Relaxed surfaces of MnCo5Ge3 (P63/mcm)

Miller indices refer to the conventional cell with roughly a = 7.0 Å, c = 5.0 Å. A slab's termination, or an adsorbate's site, needn't be the most stable one. Unless it was free, the lattice is the bulk crystal's, which may come from another functional.

A (10-10) slab with H added as an adsorbate (40 Co, 24 Ge, 1 H and 8 Mn atoms, net moment 38.4 μB), relaxed in RPBE with the first 36 atoms held:
73
Lattice="5.1012 7.0644 0 -5.1012 7.0644 0 0 0 24.6269" pbc="T T F"
Ge -3.826 5.631 5.792
Ge 1.275 5.631 5.792
Ge -1.275 8.497 5.792
Ge 3.826 8.497 5.792
Co -1.275 6.048 5.943
Co 3.826 6.048 5.943
Co -3.826 8.081 5.943
Co 1.275 8.081 5.943
Co -2.551 3.532 6.145
Co 0 3.532 6.145
Co 2.551 3.532 6.145
Co 0 10.597 6.145
Mn 0 0 7.914
Mn -2.551 7.064 7.914
Mn 0 7.064 7.914
Mn 2.551 7.064 7.914
Ge 1.275 2.38 7.999
Ge -1.275 4.685 7.999
Ge 1.275 9.444 7.999
Ge -1.275 11.749 7.999
Co -1.275 2.318 8.065
Co 1.275 4.746 8.065
Co -1.275 9.382 8.065
Co 1.275 11.811 8.065
Co -1.275 5.95 10.006
Co 3.826 5.95 10.006
Co -3.826 8.179 10.006
Co 1.275 8.179 10.006
Co -2.551 3.532 10.056
Co 0 3.532 10.056
Co 2.551 3.532 10.056
Ge -3.826 5.822 10.119
Ge 1.275 5.822 10.119
Ge -1.275 8.306 10.119
Ge 3.826 8.306 10.119
Co 0 10.597 10.056
Ge 1.266 2.364 11.986
Ge -1.266 4.701 11.978
Co -2.551 7.066 12.042
Co 0 7.066 12.045
Co 2.55 7.059 12.03
Ge 1.267 9.429 11.985
Ge -1.267 11.765 11.982
Co 0 14.122 12.033
Co -1.289 2.37 12.205
Co 1.28 4.706 12.228
Co -1.287 9.425 12.215
Co 1.297 11.77 12.229
Co -1.282 5.788 14.021
Co 3.819 5.809 14.025
Co -3.834 8.3 14.021
Co 1.292 8.3 14.021
Ge 3.828 8.179 14.149
Ge -3.842 5.924 14.213
Ge 1.283 5.924 14.212
Ge -1.274 8.176 14.179
Mn -2.549 10.583 14.249
Mn -0.004 10.583 14.246
Mn 0.004 3.516 14.285
Mn 2.545 10.58 14.289
Co -0.009 0.036 16.017
Co -2.547 7.039 15.959
Co -0.006 7.039 15.958
Co 2.558 7.101 16.018
Co 1.301 4.535 16.233
Co -1.276 9.571 16.209
Co 1.246 11.6 16.233
Ge 1.323 2.091 16.336
Co -1.275 2.467 16.251
Ge 1.225 9.155 16.336
Ge -1.276 12.026 16.333
Ge -1.276 4.943 16.354
H 3.825 7.878 16.925

A (10-10) slab with H added as an adsorbate (40 Co, 24 Ge, 1 H and 8 Mn atoms, net moment 38.5 μB), relaxed in RPBE with the first 36 atoms held:
73
Lattice="5.1012 7.0644 0 -5.1012 7.0644 0 0 0 24.6269" pbc="T T F"
Ge 1.275 2.091 5.748
Ge -1.275 4.973 5.748
Ge 1.275 9.156 5.748
Ge -1.275 12.038 5.748
Co -1.275 2.507 5.907
Co 1.275 4.557 5.907
Co -1.275 9.571 5.907
Co 1.275 11.622 5.907
Co 0 0 6.158
Co -2.551 7.064 6.158
Co 0 7.064 6.158
Co 2.551 7.064 6.158
Mn -2.551 3.532 7.855
Mn 0 3.532 7.855
Mn 2.551 3.532 7.855
Mn 0 10.597 7.855
Ge -3.826 5.925 7.953
Ge 1.275 5.925 7.953
Ge -1.275 8.204 7.953
Ge 3.826 8.204 7.953
Co -1.275 5.809 8.071
Co 3.826 5.809 8.071
Co -3.826 8.32 8.071
Co 1.275 8.32 8.071
Co 0 0 10.031
Co -1.275 2.367 9.952
Co 1.275 4.697 9.952
Co -2.551 7.064 10.031
Co 0 7.064 10.031
Co 2.551 7.064 10.031
Co -1.275 9.432 9.952
Co 1.275 11.761 9.952
Ge 1.275 2.333 10.119
Ge -1.275 4.732 10.119
Ge 1.275 9.397 10.119
Ge -1.275 11.796 10.119
Co -2.552 3.538 12.005
Co 0.001 3.538 12.005
Ge -3.826 5.861 11.978
Ge 1.276 5.861 11.978
Ge -1.275 8.265 11.971
Ge 3.826 8.27 11.97
Co -2.551 10.59 11.992
Co 0 10.59 11.992
Co -1.275 5.929 12.17
Co 3.826 5.94 12.165
Co -3.834 8.202 12.187
Co 1.283 8.202 12.187
Co -1.275 2.298 14.01
Co 1.291 4.734 14.017
Co -1.275 9.37 14.01
Co 1.26 11.799 14.017
Ge -1.275 4.659 14.14
Ge -1.275 11.721 14.113
Ge 1.289 2.382 14.174
Mn -2.549 7.052 14.206
Mn -0.002 7.052 14.206
Mn 2.549 7.052 14.237
Ge 1.262 9.446 14.174
Mn 0.001 14.116 14.237
Co -0.006 3.509 15.968
Co 2.556 3.56 16.021
Co -0.005 10.625 16.021
Co 2.556 10.573 15.968
Co -1.275 6.043 16.185
Co 3.826 5.997 16.213
Co -3.807 8.06 16.203
Co 1.257 8.06 16.203
Ge -3.781 5.626 16.294
Ge 1.23 5.626 16.294
Ge -1.275 8.486 16.285
Ge 3.826 8.468 16.305
H -1.275 11.403 16.916

A (10-10) slab (40 Co, 24 Ge and 8 Mn atoms, net moment 39.1 μB), relaxed in RPBE with the first 36 atoms held:
72
Lattice="5.1012 7.0644 0 -5.1012 7.0644 0 0 0 24.6269" pbc="T T F"
Ge -3.826 5.631 5.792
Ge 1.275 5.631 5.792
Ge -1.275 8.497 5.792
Ge 3.826 8.497 5.792
Co -1.275 6.048 5.943
Co 3.826 6.048 5.943
Co -3.826 8.081 5.943
Co 1.275 8.081 5.943
Co -2.551 3.532 6.145
Co 0 3.532 6.145
Co 2.551 3.532 6.145
Co 0 10.597 6.145
Mn 0 0 7.914
Mn -2.551 7.064 7.914
Mn 0 7.064 7.914
Mn 2.551 7.064 7.914
Ge 1.275 2.38 7.999
Ge -1.275 4.685 7.999
Ge 1.275 9.444 7.999
Ge -1.275 11.749 7.999
Co -1.275 2.318 8.065
Co 1.275 4.746 8.065
Co -1.275 9.382 8.065
Co 1.275 11.811 8.065
Co -1.275 5.95 10.006
Co 3.826 5.95 10.006
Co -3.826 8.179 10.006
Co 1.275 8.179 10.006
Co -2.551 3.532 10.056
Co 0 3.532 10.056
Co 2.551 3.532 10.056
Ge -3.826 5.822 10.119
Ge 1.275 5.822 10.119
Ge -1.275 8.306 10.119
Ge 3.826 8.306 10.119
Co 0 10.597 10.056
Ge 1.274 2.37 11.978
Ge -1.274 4.697 11.979
Co -5.1 7.064 12.041
Co -2.551 7.068 12.038
Co 0 7.067 12.039
Co 2.549 7.065 12.04
Ge 1.275 9.435 11.978
Ge -1.274 11.763 11.98
Co -1.275 2.36 12.219
Co 1.274 4.707 12.222
Co -1.275 9.426 12.22
Co 1.278 11.772 12.222
Co -1.278 5.809 14.016
Co 3.823 5.808 14.018
Co -3.827 8.327 14.017
Co 1.277 8.327 14.017
Ge -3.828 5.938 14.19
Ge 1.272 5.938 14.19
Ge -1.275 8.199 14.19
Ge 3.827 8.197 14.19
Mn -2.551 3.534 14.279
Mn -0.001 3.534 14.278
Mn 2.549 3.536 14.28
Mn 0 10.6 14.279
Co -0.002 0.002 15.961
Co -2.552 7.07 15.96
Co -0.001 7.07 15.959
Co 2.55 7.066 15.961
Co -1.276 2.521 16.225
Co 1.268 4.553 16.226
Co -1.276 9.58 16.226
Co 1.28 11.617 16.226
Ge 1.272 2.089 16.364
Ge -1.277 4.986 16.36
Ge 1.277 9.153 16.364
Ge -1.276 12.044 16.361

A (10-10) slab with CO added as an adsorbate (1 C, 40 Co, 24 Ge, 8 Mn and 1 O atoms, net moment 42.8 μB), relaxed in RPBE with the first 36 atoms held:
74
Lattice="5.1012 7.0644 0 -5.1012 7.0644 0 0 0 24.6269" pbc="T T F"
Ge 1.275 2.091 5.748
Ge -1.275 4.973 5.748
Ge 1.275 9.156 5.748
Ge -1.275 12.038 5.748
Co -1.275 2.507 5.907
Co 1.275 4.557 5.907
Co -1.275 9.571 5.907
Co 1.275 11.622 5.907
Co 0 0 6.158
Co -2.551 7.064 6.158
Co 0 7.064 6.158
Co 2.551 7.064 6.158
Mn -2.551 3.532 7.855
Mn 0 3.532 7.855
Mn 2.551 3.532 7.855
Mn 0 10.597 7.855
Ge -3.826 5.925 7.953
Ge 1.275 5.925 7.953
Ge -1.275 8.204 7.953
Ge 3.826 8.204 7.953
Co -1.275 5.809 8.071
Co 3.826 5.809 8.071
Co -3.826 8.32 8.071
Co 1.275 8.32 8.071
Co 0 0 10.031
Co -1.275 2.367 9.952
Co 1.275 4.697 9.952
Co -2.551 7.064 10.031
Co 0 7.064 10.031
Co 2.551 7.064 10.031
Co -1.275 9.432 9.952
Co 1.275 11.761 9.952
Ge 1.275 2.333 10.119
Ge -1.275 4.732 10.119
Ge 1.275 9.397 10.119
Ge -1.275 11.796 10.119
Co 0.001 3.519 11.991
Co 2.548 3.547 12.004
Ge -3.824 5.876 11.97
Ge 1.274 5.876 11.97
Ge -1.275 8.252 11.966
Ge 3.826 8.26 11.963
Co 0.003 10.612 12.004
Co 2.55 10.584 11.991
Co -1.275 5.916 12.188
Co 3.826 5.929 12.164
Co -3.802 8.218 12.196
Co 1.251 8.218 12.196
Co -1.274 2.302 13.996
Co 1.246 4.741 13.996
Co -1.275 9.35 14.007
Co 1.304 11.806 13.997
Ge -1.276 11.714 14.114
Ge 1.266 2.39 14.185
Ge -1.276 4.657 14.156
Mn 2.548 7.057 14.195
Ge 1.285 9.454 14.186
Mn 0.003 14.121 14.195
Mn -2.55 7.045 14.252
Mn 0 7.045 14.253
Co -2.525 10.577 15.941
Co -0.025 10.577 15.94
Co -2.512 3.607 16.048
Co -0.039 3.611 16.047
Co 3.826 6.006 16.167
Co -3.852 8.079 16.21
Co 1.302 8.079 16.21
Ge -3.886 5.623 16.274
Ge 1.337 5.624 16.274
Co -1.277 6.017 16.264
Ge -1.275 8.485 16.315
Ge 3.827 8.465 16.25
C -1.269 4.141 17.422
O -1.273 4.323 18.604

A (10-10) slab with CO added as an adsorbate (1 C, 40 Co, 24 Ge, 8 Mn and 1 O atoms, net moment 36.8 μB), relaxed in RPBE with the first 36 atoms held:
74
Lattice="5.1012 7.0644 0 -5.1012 7.0644 0 0 0 24.6269" pbc="T T F"
Ge 1.275 2.091 5.748
Ge -1.275 4.973 5.748
Ge 1.275 9.156 5.748
Ge -1.275 12.038 5.748
Co -1.275 2.507 5.907
Co 1.275 4.557 5.907
Co -1.275 9.571 5.907
Co 1.275 11.622 5.907
Co 0 0 6.158
Co -2.551 7.064 6.158
Co 0 7.064 6.158
Co 2.551 7.064 6.158
Mn -2.551 3.532 7.855
Mn 0 3.532 7.855
Mn 2.551 3.532 7.855
Mn 0 10.597 7.855
Ge -3.826 5.925 7.953
Ge 1.275 5.925 7.953
Ge -1.275 8.204 7.953
Ge 3.826 8.204 7.953
Co -1.275 5.809 8.071
Co 3.826 5.809 8.071
Co -3.826 8.32 8.071
Co 1.275 8.32 8.071
Co 0 0 10.031
Co -1.275 2.367 9.952
Co 1.275 4.697 9.952
Co -2.551 7.064 10.031
Co 0 7.064 10.031
Co 2.551 7.064 10.031
Co -1.275 9.432 9.952
Co 1.275 11.761 9.952
Ge 1.275 2.333 10.119
Ge -1.275 4.732 10.119
Ge 1.275 9.397 10.119
Ge -1.275 11.796 10.119
Co -2.55 3.547 12.003
Co -0.001 3.547 12.003
Ge -3.827 5.87 11.966
Ge 1.277 5.87 11.966
Ge 3.826 8.241 11.967
Ge -1.275 8.279 11.983
Co -2.55 10.586 11.991
Co 0 10.586 11.991
Co -1.275 5.944 12.17
Co 3.826 5.893 12.211
Co -3.848 8.205 12.176
Co 1.297 8.205 12.176
Co -1.275 2.309 14
Co 1.317 4.757 14
Co -1.275 9.421 14.016
Co 1.234 11.822 14
Ge 1.272 2.397 14.15
Ge -1.275 4.677 14.131
Ge 1.279 9.461 14.15
Mn -2.564 7.075 14.205
Mn 0.013 7.075 14.205
Mn 2.563 7.071 14.237
Mn 5.089 7.071 14.237
Ge -1.275 11.794 14.258
Co -2.538 3.546 15.95
Co -0.012 3.546 15.95
Co 2.532 3.52 15.99
Co 0.019 10.585 15.99
Co -1.275 6.045 16.183
Co -3.81 8.087 16.187
Co 1.26 8.087 16.187
Ge -3.827 5.648 16.266
Ge 1.276 5.648 16.266
Ge -1.275 8.493 16.3
Ge 3.826 8.509 16.321
Co 3.826 6.075 16.457
C 3.826 5.649 18.165
O 3.826 5.395 19.299

A (10-10) slab with CO added as an adsorbate (1 C, 40 Co, 24 Ge, 8 Mn and 1 O atoms, net moment 37.9 μB), relaxed in RPBE with the first 36 atoms held:
74
Lattice="5.1012 7.0644 0 -5.1012 7.0644 0 0 0 24.6269" pbc="T T F"
Ge -3.826 5.631 5.792
Ge 1.275 5.631 5.792
Ge -1.275 8.497 5.792
Ge 3.826 8.497 5.792
Co -1.275 6.048 5.943
Co 3.826 6.048 5.943
Co -3.826 8.081 5.943
Co 1.275 8.081 5.943
Co -2.551 3.532 6.145
Co 0 3.532 6.145
Co 2.551 3.532 6.145
Co 0 10.597 6.145
Mn 0 0 7.914
Mn -2.551 7.064 7.914
Mn 0 7.064 7.914
Mn 2.551 7.064 7.914
Ge 1.275 2.38 7.999
Ge -1.275 4.685 7.999
Ge 1.275 9.444 7.999
Ge -1.275 11.749 7.999
Co -1.275 2.318 8.065
Co 1.275 4.746 8.065
Co -1.275 9.382 8.065
Co 1.275 11.811 8.065
Co -1.275 5.95 10.006
Co 3.826 5.95 10.006
Co -3.826 8.179 10.006
Co 1.275 8.179 10.006
Co -2.551 3.532 10.056
Co 0 3.532 10.056
Co 2.551 3.532 10.056
Ge -3.826 5.822 10.119
Ge 1.275 5.822 10.119
Ge -1.275 8.306 10.119
Ge 3.826 8.306 10.119
Co 0 10.597 10.056
Co 0.001 0.015 12.046
Ge 1.275 2.369 11.979
Ge -1.275 4.704 11.985
Co -2.548 7.051 12.029
Co -0.003 7.051 12.029
Co 2.55 7.08 12.046
Ge 1.275 9.433 11.979
Ge -1.275 11.74 11.976
Co -1.275 2.368 12.209
Co 1.3 4.704 12.214
Co 1.25 11.768 12.214
Co -1.275 9.395 12.255
Co -1.275 5.834 14.02
Co 3.826 5.804 14.006
Co -3.78 8.323 14.014
Co 1.229 8.323 14.014
Mn -2.556 3.544 14.247
Mn 0.006 3.544 14.247
Ge -3.826 5.941 14.179
Ge 1.276 5.941 14.179
Ge 3.826 8.198 14.174
Mn 2.556 3.539 14.283
Ge -1.275 8.233 14.273
Mn -0.005 10.603 14.283
Co 0 0.002 15.947
Co 2.551 7.066 15.947
Co -2.559 7.043 15.986
Co 0.008 7.043 15.986
Co -1.275 2.516 16.208
Co 1.267 4.571 16.213
Co 1.284 11.635 16.213
Ge 1.249 2.108 16.309
Ge -1.275 4.956 16.348
Ge 1.302 9.173 16.309
Ge -1.275 12.041 16.35
Co -1.275 9.587 16.453
C -1.275 9.144 18.16
O -1.275 8.884 19.293

A (10-10) slab with N added as an adsorbate (40 Co, 24 Ge, 8 Mn and 1 N atoms, net moment 41.3 μB), relaxed in RPBE with the first 36 atoms held:
73
Lattice="5.1012 7.0644 0 -5.1012 7.0644 0 0 0 24.6269" pbc="T T F"
Ge 1.275 2.091 5.748
Ge -1.275 4.973 5.748
Ge 1.275 9.156 5.748
Ge -1.275 12.038 5.748
Co -1.275 2.507 5.907
Co 1.275 4.557 5.907
Co -1.275 9.571 5.907
Co 1.275 11.622 5.907
Co 0 0 6.158
Co -2.551 7.064 6.158
Co 0 7.064 6.158
Co 2.551 7.064 6.158
Mn -2.551 3.532 7.855
Mn 0 3.532 7.855
Mn 2.551 3.532 7.855
Mn 0 10.597 7.855
Ge -3.826 5.925 7.953
Ge 1.275 5.925 7.953
Ge -1.275 8.204 7.953
Ge 3.826 8.204 7.953
Co -1.275 5.809 8.071
Co 3.826 5.809 8.071
Co -3.826 8.32 8.071
Co 1.275 8.32 8.071
Co 0 0 10.031
Co -1.275 2.367 9.952
Co 1.275 4.697 9.952
Co -2.551 7.064 10.031
Co 0 7.064 10.031
Co 2.551 7.064 10.031
Co -1.275 9.432 9.952
Co 1.275 11.761 9.952
Ge 1.275 2.333 10.119
Ge -1.275 4.732 10.119
Ge 1.275 9.397 10.119
Ge -1.275 11.796 10.119
Co -2.553 3.549 12.016
Co 0.003 3.549 12.016
Ge -3.823 5.857 11.98
Ge 1.273 5.857 11.98
Ge -1.275 8.287 11.988
Ge 3.826 8.274 11.973
Co -2.55 10.583 11.991
Co -0.001 10.583 11.991
Co -1.275 5.946 12.159
Co 3.826 5.947 12.166
Co -3.852 8.197 12.175
Co 1.302 8.197 12.175
Co -1.275 2.287 14.023
Co 1.335 4.737 14.021
Co -1.275 9.396 14.041
Co 1.216 11.801 14.021
Ge -1.275 4.655 14.107
Ge -1.275 11.74 14.107
Ge 1.27 2.385 14.156
Mn -2.554 7.07 14.182
Mn 0.004 7.07 14.182
Ge 1.28 9.449 14.156
Mn 2.552 7.055 14.252
Mn -0.001 14.119 14.252
Co -2.534 3.523 15.934
Co -0.016 3.523 15.934
Co 2.596 3.617 16.097
Co -0.045 10.682 16.097
Ge -3.728 5.66 16.249
Ge 1.177 5.66 16.249
Co -1.275 5.993 16.17
Co -3.816 8.111 16.212
Co 1.266 8.111 16.212
Co 3.826 5.921 16.301
Ge -1.275 8.436 16.252
Ge 3.826 8.476 16.33
N -1.275 11.389 17.148
